Relaxed structures from a DFT study of these cases:
- an N vacancy with added 2 F near the interface of Si3N4 on Si(001)
- an N vacancy near the interface of Si3N4 on Si(001)

They can include metastable forms and reference structures, such as a clean host or a free molecule. Learned potentials proposed many of the starting structures, and made any amorphous part.

A periodic cell (F2H18N71Si163, charge -1), relaxed in HSE06:
254
Lattice="11.5491 0 0 0 11.5491 0 0.5542 0.4135 28.1478" pbc="T T T"
N 6.855 3.529 0.032
Si 6.547 8.942 0.036
N 11.396 5.004 0.106
N 6.536 10.628 0.12
H 0.079 5.978 0.255
N 4.032 3.928 0.469
N 4.146 0.225 0.576
Si 9.694 0.444 0.805
Si 9.913 4.547 0.984
Si 9.7 8.464 0.972
Si 2.476 3.455 1.145
Si 5.634 3.794 1.214
Si 2.54 11.517 1.238
Si 2.82 7.717 1.344
Si 5.633 11.407 1.41
Si 5.211 7.826 1.558
Si 9.958 2.358 2.216
Si 2.127 5.653 2.345
Si 9.768 6.383 2.376
Si 5.885 5.799 2.511
Si 9.625 10.197 2.488
Si 5.987 1.909 2.573
Si 2.169 9.634 2.58
Si 2.265 1.801 2.703
Si 5.714 9.674 2.932
Si 8.032 2.152 3.722
Si 0.188 6.048 3.698
Si 0.199 2.142 3.781
Si 7.875 6.041 3.774
Si 0.103 9.875 3.763
Si 3.967 5.765 3.887
Si 7.823 9.841 3.957
Si 4.144 1.927 4.051
Si 3.841 9.73 4.224
Si 0.192 4.099 5.104
Si 7.935 4.068 5.115
Si 0.179 7.918 5.136
Si 0.173 0.218 5.184
Si 7.899 0.265 5.223
Si 7.86 7.878 5.241
Si 4.054 3.921 5.301
Si 3.957 7.693 5.316
Si 4.008 0.121 5.488
Si 9.841 4.042 6.506
Si 9.824 7.848 6.544
Si 9.823 0.172 6.586
Si 2.071 4.022 6.562
Si 6.029 4.023 6.559
Si 2.031 7.839 6.613
Si 5.938 7.832 6.598
Si 2.019 0.199 6.683
Si 6.015 0.184 6.673
Si 9.832 2.136 7.907
Si 9.837 5.931 7.918
Si 9.829 9.764 7.931
Si 2.053 2.144 7.986
Si 5.989 2.136 7.976
Si 2.071 5.923 7.959
Si 5.987 5.924 7.956
Si 2.081 9.765 7.968
Si 5.98 9.758 7.959
Si 4.024 2.144 9.296
Si 7.929 2.132 9.299
Si 11.702 2.14 9.349
Si 4.029 5.946 9.285
Si 7.921 5.929 9.292
Si 11.727 5.918 9.332
Si 0.184 9.743 9.345
Si 7.905 9.746 9.3
Si 4.033 9.769 9.299
Si 4.04 0.174 10.598
Si 7.926 0.17 10.592
Si 11.741 0.167 10.632
Si 7.907 4.04 10.692
Si 11.737 4.048 10.741
Si 4.023 4.058 10.682
Si 4.039 7.841 10.691
Si 7.915 7.828 10.673
Si 11.747 7.812 10.729
Si 5.988 0.2 11.909
Si 2.13 0.197 11.967
Si 5.955 4.059 12.028
Si 5.99 7.799 12.031
Si 9.826 11.678 11.977
Si 2.134 4.073 12.095
Si 9.81 4.062 12.074
Si 2.132 7.809 12.107
Si 9.807 7.82 12.07
Si 6.075 9.813 13.222
Si 5.921 2.097 13.303
Si 9.853 2.063 13.285
Si 2.104 9.831 13.32
Si 2.188 2.097 13.362
Si 9.86 9.771 13.374
Si 5.915 5.915 13.502
Si 9.784 5.95 13.507
Si 2.148 5.922 13.602
Si 7.892 2.006 14.538
Si 4.137 9.892 14.471
Si 11.778 2.051 14.626
Si 7.92 9.737 14.692
Si 4.079 2.162 14.794
Si 11.772 9.81 14.765
Si 7.83 5.841 14.883
Si 11.702 5.945 14.904
Si 4.078 5.905 15.062
Si 4.141 8.158 15.965
Si 4.181 11.68 15.954
Si 7.95 11.719 15.963
Si 7.878 3.74 16.071
Si 11.69 3.877 16.055
Si 7.801 7.849 16.141
Si 11.765 11.781 16.091
Si 11.865 7.93 16.225
Si 4.047 3.872 16.486
H 9.646 9.796 17.157
Si 9.809 3.167 17.265
Si 1.914 4.737 17.293
Si 9.777 8.3 17.295
Si 2.276 11.592 17.279
Si 9.77 0.701 17.352
Si 2.358 8.586 17.401
Si 6.093 11.67 17.366
Si 5.922 8.503 17.457
Si 6.161 3.207 17.614
N 6.108 10.104 18.163
F 2.758 1.23 18.27
N 2.117 10.153 18.258
N 6.268 1.534 18.445
N 2.769 7.423 18.625
F 0.451 1.035 18.845
H 6.358 6.628 18.785
N 5.658 7.363 18.751
N 9.772 4.001 18.862
N 6.622 4.308 18.948
H 6.841 10.05 18.88
N 1.284 4.639 19.009
H 11.582 7.246 18.96
Si 4.187 6.839 19.444
N 3.99 5.114 19.473
N 11.083 9.922 19.514
Si 9.822 11.143 19.542
Si 1.351 7.342 19.617
Si 9.812 8.689 19.606
Si 8.204 4.05 19.672
Si 11.302 4.218 19.729
Si 1.22 10.16 19.787
N 8.65 9.975 20.073
Si 6.382 1.683 20.204
Si 5.338 4.278 20.184
Si 2.439 4.939 20.302
Si 11.9 1.186 20.447
N 7.784 2.623 20.644
N 11.916 2.849 20.646
N 1.639 8.768 20.588
N 5.068 2.685 20.702
N 10.32 0.637 20.794
N 1.752 6.377 20.92
H 3.968 10.279 20.892
N 1.487 11.51 20.923
N 9.294 7.743 20.998
H 9.688 1.383 21.076
N 8.368 5.052 21.085
H 6.081 8.636 21.091
N 4.176 7.181 21.219
N 10.938 5.065 21.254
N 5.968 0.552 21.506
H 6.497 5.76 21.592
Si 2.607 7.773 21.566
Si 8.315 9.175 21.593
N 5.762 5.069 21.669
Si 9.583 6.139 21.68
N 3.065 4.362 21.826
N 6.59 9.202 21.767
N 3.96 10.399 21.905
Si 11.207 3.526 22.047
Si 8.24 3.614 22.012
Si 4.859 1.778 22.155
Si 4.272 5.689 22.214
Si 5.681 10.569 22.3
Si 2.622 11.462 22.283
N 3.149 1.56 22.391
N 9.739 2.837 22.418
H 11.591 8.709 22.438
Si 2.483 3.096 22.841
H 10.984 11.508 22.826
N 11.308 7.968 23.067
N 0.791 3.038 23.204
N 2.418 8.096 23.157
N 8.95 9.534 23.22
N 9.272 6.414 23.419
N 7.941 3.818 23.734
N 5.42 2.022 23.817
Si 9.809 8.086 23.819
N 10.871 11.51 23.839
N 8.206 0.95 23.87
Si 9.067 2.434 23.925
N 4.208 5.93 23.922
Si 1.103 7.432 23.946
N 2.088 10.839 23.862
N 6.04 10.817 24.012
N 1.353 5.79 24.114
Si 9.206 11.074 24.179
H 4.417 7.93 24.267
Si 6.569 0.877 24.447
N 3.052 3.513 24.385
Si 2.654 9.251 24.367
Si 8.376 5.333 24.486
H 0.593 5.281 24.552
N 4.289 8.821 24.734
Si 11.965 2.744 24.836
Si 2.818 5.19 24.752
Si 0.772 11.535 24.798
N 7.025 6.297 24.901
Si 5.48 5.627 25.025
N 10.258 2.523 25.077
Si 4.444 2.78 25.067
Si 5.553 9.769 25.302
N 1.386 8.428 25.353
N 1.264 1.485 25.544
N 10.08 8.399 25.551
N 5.214 4.125 25.791
N 11.936 4.08 25.905
N 8.777 10.827 25.853
N 9.108 4.897 26.018
N 6.561 1.006 26.192
N 11.864 10.712 26.17
N 3.907 1.715 26.314
Si 10.295 3.731 26.256
N 6.968 8.831 26.293
Si 11.638 9.036 26.27
Si 8.803 9.219 26.354
N 2.803 5.325 26.495
Si 6.751 7.065 26.454
N 4.749 10.572 26.541
N 5.18 6.499 26.576
Si 2.29 1.708 26.943
Si 5.027 0.629 27.006
H 4.039 10.03 27.009
Si 7.984 11.928 27.032
Si 4.428 5.044 27.073
Si 1.409 4.56 27.164
H 10.235 3.249 27.638
Si 8.573 5.085 27.685
N 7.773 6.581 27.703
Si 11.982 11.066 27.843
N 9.022 1.308 27.904
N 2.053 3.171 27.942
N 11.587 9.24 28.037
N 2.021 11.877 28.004
H 7.749 2.977 28.124
H 8.369 7.314 28.074
H 2.997 8.316 28.062
N 8.829 8.994 28.063
